Relaxed structures: amorphous Nb60Ta21Zr19 oxide

A learned potential made each cell by melting and quenching, and DFT then relaxed it at 0 K.

A cell of the glass, with its volume free (Nb18O72Ta6Zr6), relaxed in r2SCAN+rVV10:
102
Lattice="11.4986 0 0 0 11.4986 0 0 0 11.4986" pbc="T T T"
O 10.86 6.075 0.094
Ta 10.218 7.872 0.238
O 9.039 9.552 0.47
O 3.413 3.498 0.611
Ta 1.6 9.709 0.647
O 6.419 10.273 0.573
O 11.441 11.018 0.642
Nb 10.231 4.444 0.856
O 8.336 5.283 0.944
O 0.569 3.746 0.969
Nb 5.647 0.489 1.061
O 2.813 6.089 1.07
O 0.235 8.534 1.246
Nb 0.83 1.367 1.263
O 6.032 2.289 1.365
Ta 9.65 11.206 1.473
Nb 2.291 4.432 1.691
O 3.049 9.173 1.69
O 2.017 11.385 1.773
O 9.346 7.388 1.939
O 10.564 1.38 1.997
O 7.869 0.223 2.338
O 1.904 2.302 2.581
O 4.928 11.373 2.633
O 10.029 4.502 2.732
O 6.537 4.915 2.822
Nb 8.116 6.211 2.792
O 10.023 10.099 3.085
O 3.597 4.045 3.187
O 6.852 7.553 3.226
Zr 3.224 10.396 3.335
O 1.071 4.92 3.389
Ta 5.218 4.683 4.089
O 1.331 9.848 4.056
Nb 7.485 0.07 4.172
O 11.38 7.28 4.15
Nb 2.801 2.396 4.325
Nb 11.012 5.416 4.254
O 4.214 8.954 4.255
Nb 11.178 9.147 4.279
O 9.002 6.038 4.374
O 3.082 0.62 4.51
O 4.831 6.405 4.464
O 6.893 9.819 4.498
O 6.347 1.434 4.661
Nb 5.843 8.242 4.748
O 9.036 0.327 5.056
O 4.347 3.081 5.296
O 1.371 2.727 5.375
O 6.475 4.298 5.495
O 11.016 4.781 5.986
O 6.768 7.244 6.126
O 10.809 9.316 6.051
Ta 6.069 2.41 6.427
O 5.237 9.355 6.611
O 10.895 1.541 6.696
O 7.815 2.095 6.781
Zr 9.203 0.547 7.139
O 8.354 4.962 7.09
Nb 6.496 5.672 7.101
O 7.451 10.901 7.081
Nb 0.686 2.727 7.232
O 4.532 5.807 7.157
O 5.261 0.908 7.256
O 2.284 4.052 7.376
O 5.664 3.718 7.849
O 10.395 7.116 7.754
Nb 5.798 10.573 7.781
Ta 9.948 5.259 7.951
O 1.416 9.023 8.01
Nb 10.994 8.896 8.149
O 1.701 1.514 8.203
O 10.007 10.427 8.249
Nb 3.762 4.488 8.28
O 11.178 3.829 8.4
O 6.689 6.268 8.816
O 9.065 1.592 8.892
O 3.925 10.827 8.871
Nb 2.851 9.25 9.238
O 4.215 8.049 9.265
O 6.686 9.681 9.36
O 3.91 2.803 9.502
O 9.168 5.256 9.603
O 3.138 5.593 9.637
Zr 2.857 1.04 9.797
O 10.986 8.556 10.031
Nb 8.214 1.966 10.428
O 7.165 3.653 10.444
O 6.446 1.252 10.501
O 2.036 10.649 10.461
Zr 7.332 5.701 10.664
O 8.511 7.524 10.705
O 2.337 8.281 10.873
O 1.354 1.648 11.026
Zr 3.997 6.778 10.994
Nb 7.201 9.006 10.982
Zr 5.23 3.077 11.125
O 5.31 5.163 11.125
O 9.572 3.034 11.412
O 6.017 7.581 11.361
O 8.828 0.535 11.475
O 4.161 0.882 11.497

A cell of the glass, with its volume free (Nb18O70Ta6Zr5), relaxed in r2SCAN+rVV10:
99
Lattice="11.3251 0 0 0 11.3251 0 0 0 11.3251" pbc="T T T"
Nb 5.494 3.799 0.305
O 3.996 5.45 0.378
O 0.127 11.244 0.39
Nb 9.162 11.295 0.478
O 7.185 6.932 0.596
O 4.805 10.799 0.608
O 10.219 7.147 0.701
O 7.035 2.982 0.77
O 7.36 11.149 0.995
Nb 2.326 5.359 1.189
O 9.514 1.566 1.368
Nb 8.793 6.286 1.408
O 2.932 1.205 1.502
O 9.394 4.55 1.486
Nb 1.371 0.29 1.798
O 4.707 3.583 1.992
O 9.462 9.987 1.996
Ta 5.85 10.792 2.142
O 1.906 6.797 2.241
Zr 8.485 2.956 2.43
O 2.091 3.898 2.388
O 1.75 10.043 2.785
O 5.5 1.078 2.905
O 7.3 4.79 2.878
O 0.678 1.458 2.984
Zr 3.615 2.382 3.11
O 8.594 7.177 3.133
O 7.137 9.6 3.113
O 4.612 9.686 3.317
O 0.071 5.453 3.492
O 10.839 8.472 3.641
Nb 9.028 9.218 3.566
O 9.936 3 3.769
Zr 0.435 3.493 3.918
Ta 0.73 7.127 3.934
O 7.576 2.226 4.203
O 6.072 7.169 4.173
O 3.263 0.483 4.265
Nb 2.888 9.747 4.314
Ta 7.322 5.82 4.381
O 9.509 10.97 4.394
O 2.372 7.952 4.467
O 2.209 2.729 4.773
O 4.751 2.654 4.811
Zr 6.033 9.055 4.923
Nb 6.2 1.613 5.207
O 6.178 11.084 5.225
O 8.953 5.637 5.405
O 8.103 8.879 5.45
O 6.276 4.813 5.639
O 1.774 10.494 5.703
Nb 2.228 1.091 5.775
O 0.234 6.995 5.825
O 0.125 4.22 5.87
O 4.143 9.198 5.86
Nb 10.109 0.241 6.026
O 0.309 1.344 6.022
O 4.039 6.285 6.389
Nb 10.378 5.44 6.652
O 10.474 9.97 6.817
O 8.824 1.217 6.946
O 6.16 8.084 6.856
O 3.367 1.36 7.199
O 6.166 1.712 7.186
Nb 5.296 5.236 7.242
O 9.445 7.427 7.327
Nb 3.935 8.018 7.42
Ta 7.905 8.508 7.481
O 2.144 7.905 7.592
Zr 0.135 8.321 7.61
O 4.583 3.691 7.929
O 9.455 4.316 7.876
O 7.116 5.61 7.946
O 7.908 10.307 7.962
O 0.111 6.033 8.387
Nb 7.705 0.868 8.559
Nb 4.672 1.771 8.641
O 4.856 6.676 8.732
O 4.174 9.379 8.711
O 0.857 9.948 8.853
O 7.553 2.807 9.126
Ta 8.078 4.576 9.165
O 5.982 0.484 9.304
O 7.274 7.998 9.296
O 10.594 8.106 9.436
O 3.474 0.566 9.595
O 8.828 0.727 9.986
O 4.694 2.719 10.343
O 9.316 5.501 10.309
Nb 11.141 6.386 10.264
O 6.407 5.08 10.386
Nb 6.022 7.159 10.368
Nb 3.844 10.232 10.41
Ta 0.349 9.482 10.541
O 9.78 9.814 10.785
O 1.123 7.717 10.89
O 4.875 8.418 10.966
O 1 5.132 11.171
O 2.247 9.992 11.253

A cell of the glass, with its volume free (Nb17O72Ta7Zr6), relaxed in r2SCAN+rVV10:
102
Lattice="11.1523 0 0 0 11.1523 0 0 0 11.1523" pbc="T T T"
O 8.901 0.125 0.045
O 1.955 3.726 0.013
Nb 6.711 3.913 0.194
O 10.564 7.578 0.188
O 5.342 7.447 0.771
O 8.657 3.541 1.022
O 6.337 9.994 1.128
O 2.195 0.705 1.18
O 1.688 8.8 1.168
O 8.318 6.463 1.318
Zr 3.646 8.721 1.299
O 2.111 6.198 1.367
Nb 0.615 7.301 1.572
Nb 7.157 7.91 1.662
O 5.124 1.032 1.776
Nb 9.007 10.892 1.809
O 6.267 4.183 1.964
Zr 1.718 4.267 2.011
O 10.933 5.313 2.011
O 8.642 9.048 2.067
O 10.749 0.153 2.154
O 3.322 3.063 2.343
Nb 9.709 3.859 2.468
O 7.512 0.657 2.587
Ta 3.292 1.246 2.604
O 0.304 2.862 2.623
O 3.872 10.234 2.647
Nb 5.785 10.736 3.004
O 6.697 6.589 3.191
O 3.592 7.651 3.179
O 10.985 7.931 3.157
O 5.986 8.794 3.195
O 9.375 2.195 3.605
O 8.567 4.738 3.673
O 1.908 1.098 3.897
Ta 6.642 4.522 3.869
Nb 11.151 0.999 3.969
O 2.005 4.863 3.956
O 4.842 5.271 4.149
Nb 5.052 7.15 4.128
O 4.485 0.948 4.247
O 6.776 2.721 4.289
O 9.368 11.013 4.341
Nb 7.997 1.14 4.658
O 0.54 10.25 4.702
O 6.639 10.933 4.71
Ta 10.899 8.583 4.945
O 0.841 7.062 5.426
O 9.183 8.237 5.545
O 11.049 1.794 5.618
Nb 1.739 5.446 5.631
O 6.743 5.137 5.826
O 5.343 7.953 5.829
Ta 3.958 1.148 6.061
O 2.809 2.627 6.252
O 3.296 6.029 6.447
O 8.009 1.556 6.491
O 0.594 4.326 6.605
O 2.314 0.177 6.716
O 4.68 10.544 6.754
O 5.38 1.9 6.946
O 11.128 8.939 7.024
O 7.502 9.869 7.086
Ta 5.817 9.18 7.209
Zr 1.029 2.17 7.269
O 2.756 8.382 7.543
O 8.86 4.963 7.558
Ta 7.039 5.371 7.61
Zr 9.03 8.577 7.588
Nb 1.564 9.833 7.588
O 7.255 7.344 7.813
O 0.098 0.366 7.944
Nb 7.02 1.822 8.109
Zr 10.68 4.939 8.432
Nb 3.023 6.515 8.394
O 6.622 3.638 8.457
O 5.209 6.08 8.451
O 1.205 6.271 8.538
O 3.091 4.517 8.618
O 11.113 3.056 8.715
O 9.637 7.088 8.855
O 6.252 0.375 9.019
O 8.738 1.731 8.981
O 2.338 1.797 9.029
O 9.484 9.92 9.032
O 5.47 8.852 9.065
O 1.812 10.025 9.402
Nb 10.048 0.471 9.455
Ta 3.313 3.342 10.025
Nb 5.746 7.204 9.951
O 3.686 7.207 10.051
O 7.179 5.57 10.152
O 9.908 4.998 10.343
Nb 2.307 0.408 10.483
O 0.402 0.712 10.587
O 4.046 1.576 10.596
Nb 9.08 6.603 10.627
O 7.458 8.006 10.717
O 4.88 4.173 10.785
O 6.688 2.161 10.898
Zr 5.639 0.298 10.976
O 3.864 10.253 11.008

A cell of the glass, with its volume free (Nb18O72Ta6Zr6), relaxed in r2SCAN+rVV10:
102
Lattice="11.5046 0 0 0 11.5046 0 0 0 11.5046" pbc="T T T"
O 4.87 1.052 0.272
O 11.387 10.858 0.365
Nb 3.519 11.244 0.381
O 7.656 0.263 0.554
Ta 0.379 4.944 0.905
O 10.074 4.268 1.064
Zr 0.573 1.289 1.258
O 6.587 2.9 1.308
O 7.147 5.432 1.317
O 10.762 8.414 1.257
O 4.485 9.989 1.28
O 10.033 1.106 1.398
Nb 0.878 9.362 1.354
O 5.958 7.525 1.59
O 1.978 11.182 1.63
Nb 8.352 3.863 1.666
O 0.938 3.218 1.871
O 1.063 6.057 2.175
O 2.402 8.535 2.361
Zr 4.429 8.515 2.745
O 8.578 7.878 2.794
O 8.612 2.493 2.931
Nb 7.143 6.531 3.008
O 3.114 3.729 3.094
O 8.638 5.109 3.176
O 9.642 10.69 3.207
O 0.107 1.394 3.428
O 0.358 9.13 3.4
Nb 9.777 1.052 3.515
O 5.783 5.175 3.512
O 3.587 6.749 3.519
Nb 9.955 8.814 3.711
Zr 1.516 7.264 3.797
O 11.087 4.328 3.85
Nb 1.24 3.613 3.959
O 6.061 7.965 4.001
Nb 4.045 4.922 4.19
O 4.385 9.856 4.241
O 10.857 7.018 4.274
O 7.184 10.546 4.517
O 1.909 5.257 4.652
O 7.817 6.462 4.891
Zr 9.732 5.509 5.026
Nb 5.958 9.584 5.24
O 9.257 1.42 5.275
O 3.932 3.57 5.53
O 9.544 9.022 5.486
O 1.183 2.939 5.801
O 2.206 7.571 5.762
O 4.977 5.91 5.945
O 10.137 3.797 6.104
O 7.656 4.157 6.069
Nb 6.668 6.231 6.423
Nb 8.594 2.678 6.666
O 11.415 5.657 6.653
O 6.476 8.145 6.692
O 9.032 6.648 6.902
O 5.713 10.634 6.966
O 7.151 1.476 7.073
Ta 1.371 6.833 7.205
O 0.094 8.254 7.224
Ta 0.162 3.786 7.337
Zr 3.311 3.208 7.352
Nb 9.683 8.279 7.376
O 1.969 4.875 7.597
O 4.024 1.304 7.68
O 5.281 3.803 7.723
O 10.256 2.192 7.881
Ta 5.74 0.735 8.061
O 8.416 9.448 8.07
O 6.873 5.875 8.28
O 1.426 2.526 8.389
O 8.278 3.484 8.575
Zr 6.425 9.23 8.582
O 4.441 8.631 8.674
O 2.076 7.304 8.929
Nb 6.484 4.139 9.008
O 10.935 4.23 9.128
O 10.15 7.839 9.278
O 6.15 11.044 9.471
O 6.224 2.141 9.592
O 3.606 3.304 9.567
Nb 9.887 2.739 9.776
O 9.493 0.735 9.927
Ta 3.23 8.31 10.024
Nb 1.987 2.914 10.2
O 6.589 8.12 10.21
O 3.282 10.332 10.309
O 5.897 4.982 10.582
O 11.406 2.365 10.919
O 8.413 2.956 11.11
O 1.709 4.539 11.107
O 4.3 7.199 11.07
Nb 9.843 7.66 11.058
O 8.309 6.699 11.181
O 9.071 9.521 11.155
O 11.146 6.292 11.305
O 2.27 1.45 11.38
Ta 6.27 6.708 11.374
O 1.688 8.65 11.377
Nb 6.613 1.679 11.473
Nb 9.467 11.281 11.488

A cell of the glass, with its volume free (Nb18O70Ta6Zr5), relaxed in r2SCAN+rVV10:
99
Lattice="11.7526 0 0 0 11.7526 0 0 0 11.7526" pbc="T T T"
Zr 8.86 1.617 -0.001
Nb 5.158 0.857 0.068
O 1.747 2.779 0.142
O 10.901 1.409 0.152
Nb 3.201 6.587 0.162
Ta 1.837 9.95 0.456
Nb 10.488 7.774 0.573
O 1.818 0.159 0.907
O 2.357 7.943 1.04
O 5.289 8.227 1.049
O 8.837 3.332 1.07
O 3.742 5.179 1.22
O 4.197 2.013 1.259
Nb 6.989 7.091 1.262
O 8.896 7.146 1.349
O 8.679 0.379 1.649
O 3.428 10.242 1.709
Zr 2.688 3.497 1.843
O 10.089 9.391 1.833
O 5.723 0.154 2.088
O 7.282 9.376 2.136
Nb 5.341 10.013 2.108
O 0.981 9.951 2.306
O 1.243 4.969 2.369
O 6.744 2.93 2.612
Nb 8.236 4.171 2.623
O 7.068 5.683 2.573
O 11.464 7.373 2.556
Ta 8.709 10.606 2.637
O 10.01 5.101 2.763
Nb 5.23 1.97 3.124
O 1.398 2.42 3.067
O 4.029 3.332 3.423
Ta 11.684 5.517 3.478
Nb 11.4 9.125 3.456
Zr 2.584 10.683 3.593
O 4.659 9.8 3.765
O 10.373 10.72 3.814
O 3.668 0.658 3.869
O 8.006 11.099 4.292
O 8.62 3.603 4.405
O 1.01 0.139 4.515
Ta 0.574 1.994 4.649
O 1.193 9.283 4.626
O 5.949 1.28 4.709
O 11.58 3.956 4.659
O 10.412 1.719 4.86
O 10.382 8.317 5.028
O 0.652 6.461 5.128
Zr 9.42 0.126 5.566
Nb 4.504 0.374 5.686
O 3.036 10.81 5.688
Nb 9.754 3.88 5.928
O 9.957 5.692 5.909
O 5.952 10.83 6.105
O 1.493 2.166 6.308
Nb 11.244 7.264 6.328
Zr 1.025 10.541 6.312
O 4.308 2.067 6.482
O 10.924 11.182 6.559
O 8.397 1.091 6.993
O 10.986 3.1 7.213
O 8.358 3.769 7.223
O 0.391 8.721 7.158
O 4.314 0.049 7.784
Ta 6.087 10.79 7.939
Nb 0.948 2.842 8.086
O 11.019 6.614 8.197
O 7.828 9.999 8.19
O 1.566 10.738 8.226
Nb 7.743 2.311 8.294
Nb 4.463 1.943 8.429
O 2.888 2.895 8.523
O 5.96 3.097 8.546
O 6.53 0.682 8.776
O 0.834 4.554 8.816
O 5.087 9.429 8.81
O 10.516 9.844 9.117
Nb 0.569 9.624 9.316
O 0.614 1.623 9.42
O 1.268 7.834 9.431
Nb 0.381 6.185 9.701
O 8.795 2.336 9.777
Nb 8.65 9.818 9.923
O 4.169 1.203 10.273
O 4.421 7.209 10.548
Nb 5.046 8.974 10.637
O 6.993 9.004 10.601
O 0.918 11.008 10.671
O 8.695 11.386 10.761
O 1.946 5.759 10.868
O 9.479 8.413 10.936
O 3.168 9.618 10.874
O 11.047 6.245 11.231
Ta 0.882 1.223 11.362
O 6.75 1.638 11.571
O 6.815 6.192 11.58
O 0.249 8.888 11.629
O 5.36 10.682 11.704

A cell of the glass, with its volume free (Nb18O72Ta6Zr6), relaxed in r2SCAN+rVV10:
102
Lattice="11.3886 0 0 0 11.3886 0 0 0 11.3886" pbc="T T T"
O 4.67 7.878 0.396
Nb 9.153 8.634 0.443
O 0.458 0.303 0.548
O 4.329 1.549 0.629
O 7.417 1.706 0.64
Ta 7.017 3.601 0.576
O 6.325 5.564 0.593
O 10.942 8.935 0.591
O 1.547 3.243 0.694
O 7.016 8.351 0.727
O 8.657 10.387 1.211
Nb 1.104 10.126 1.274
O 5.433 10.615 1.295
O 2.119 8.2 1.496
O 2.089 5.506 1.863
O 9.218 7.545 2.072
O 2.752 10.715 2.051
Nb 4.293 0.423 2.177
Zr 5.502 8.77 2.164
Nb 2.152 3.459 2.421
O 6.859 3.746 2.413
O 4.105 3.981 2.572
O 2.72 1.783 2.842
Ta 2.45 6.878 3.06
O 4.192 7.499 3.066
O 0.231 10.293 3.051
O 9.377 3.539 3.226
O 5.419 1.525 3.273
O 6.91 8.111 3.504
Nb 5.436 3.375 3.703
O 0.723 3.81 3.664
Nb 8.667 7.702 3.812
O 4.835 10.23 3.759
O 0.962 7.863 3.858
O 9.929 6.206 4.297
Nb 10.399 4.223 4.403
O 9.47 9.25 4.476
O 6.1 5.203 4.564
Nb 0.179 9.346 4.644
O 2.511 5.843 4.692
O 7.337 10.785 4.815
O 7.285 2.654 5.111
O 4.278 3.196 5.162
Nb 5.494 10.552 5.501
O 8.077 7.203 5.818
O 1.519 9.936 5.786
O 10.631 11.059 5.809
O 10.209 2.922 5.931
O 4.791 0.713 6.01
O 8.707 4.833 5.962
Nb 6.885 5.645 6.101
Nb 8.697 10.79 6.124
O 10.977 8.072 6.225
O 11.358 5.238 6.35
Nb 8.275 2.902 6.543
Nb 9.99 6.6 6.498
Zr 2.21 5.362 6.618
O 4.791 9.082 6.56
O 1.657 3.243 6.656
Zr 3.609 2.327 6.803
O 2.379 0.739 7.013
O 8.576 1.067 7.03
Ta 0.786 11.244 7.095
O 5.633 6.427 7.241
O 6.787 10.597 7.188
O 6.748 4.019 7.326
O 3.835 4.43 7.408
O 2.871 7.103 7.387
O 8.972 9.555 7.499
O 11.338 1.491 7.823
Nb 0.039 3.445 7.779
Ta 4.433 7.868 7.996
O 9.507 6.6 8.263
O 9.532 3.936 8.395
O 1.118 4.948 8.492
O 4.687 2.237 8.565
Zr 5.294 4.608 8.845
Nb 7.451 9.831 8.781
O 0.546 10.619 8.802
O 6.386 8.36 9.065
O 3.719 8.898 9.362
O 7.121 5.549 9.472
O 4.749 6.447 9.624
O 0.327 2.998 9.696
Ta 9.15 5.347 9.778
O 2.386 1.251 9.916
O 6.876 11.3 9.866
Zr 0.341 0.934 10.011
O 3.278 4.005 10.132
O 8.829 9.698 10.155
Ta 3.875 2.246 10.303
O 9.66 0.952 10.406
O 1.991 6.661 10.49
O 5.738 3.376 10.551
Zr 1.288 4.743 10.586
O 10.785 5.489 10.64
Nb 6.384 6.962 10.846
O 8.539 7.048 10.752
O 1.935 9.746 10.941
Nb 2.9 8.143 11.01
Nb 8.217 0.221 11.227
O 8.62 4.113 11.223
